Relaxed crystal structures

Ca2HgSb2 (Cmc21), relaxed in HSE06:
{"group": "Cmc2_1", "cell": {"a": 4.616, "b": 17.599, "c": 7.32}, "sites": [["Ca", "4a", 0, 0.0175, 0], ["Ca", "4a", 0, 0.1978, 0.272], ["Hg", "4a", 0, 0.3987, 0.1662], ["Sb", "4a", 0, 0.1764, 0.8012], ["Sb", "4a", 0, 0.4321, 0.7778]]}

Sr2ZnAs2 (Cmc21), relaxed in HSE06:
{"group": "Cmc2_1", "cell": {"a": 4.344, "b": 16.557, "c": 7.611}, "sites": [["Sr", "4a", 0, 0.033, 0], ["Sr", "4a", 0, 0.206, 0.3326], ["Zn", "4a", 0, 0.4069, 0.1459], ["As", "4a", 0, 0.1663, 0.7268], ["As", "4a", 0, 0.4377, 0.7962]]}

Ca2ZnAs2 (Cmc21), relaxed in HSE06:
{"group": "Cmc2_1", "cell": {"a": 4.204, "b": 15.961, "c": 7.157}, "sites": [["Ca", "4a", 0, 0.0305, 0], ["Ca", "4a", 0, 0.2034, 0.3348], ["Zn", "4a", 0, 0.4059, 0.1549], ["As", "4a", 0, 0.171, 0.7436], ["As", "4a", 0, 0.4362, 0.7916]]}

Mg2ZnAs2 (Cmc21), relaxed in PBE:
{"group": "Cmc2_1", "cell": {"a": 3.976, "b": 15.288, "c": 6.673}, "sites": [["Mg", "4a", 0, 0.0413, 0], ["Mg", "4a", 0, 0.1963, 0.3679], ["Zn", "4a", 0, 0.4023, 0.1686], ["As", "4a", 0, 0.1859, 0.7751], ["As", "4a", 0, 0.4358, 0.7907]]}

Ba2CdSb2 (Cmc21), relaxed in HSE06:
{"group": "Cmc2_1", "cell": {"a": 4.904, "b": 18.413, "c": 8.499}, "sites": [["Ba", "4a", 0, 0.0327, 0], ["Ba", "4a", 0, 0.2058, 0.3335], ["Cd", "4a", 0, 0.4088, 0.1504], ["Sb", "4a", 0, 0.1686, 0.7294], ["Sb", "4a", 0, 0.437, 0.795]]}
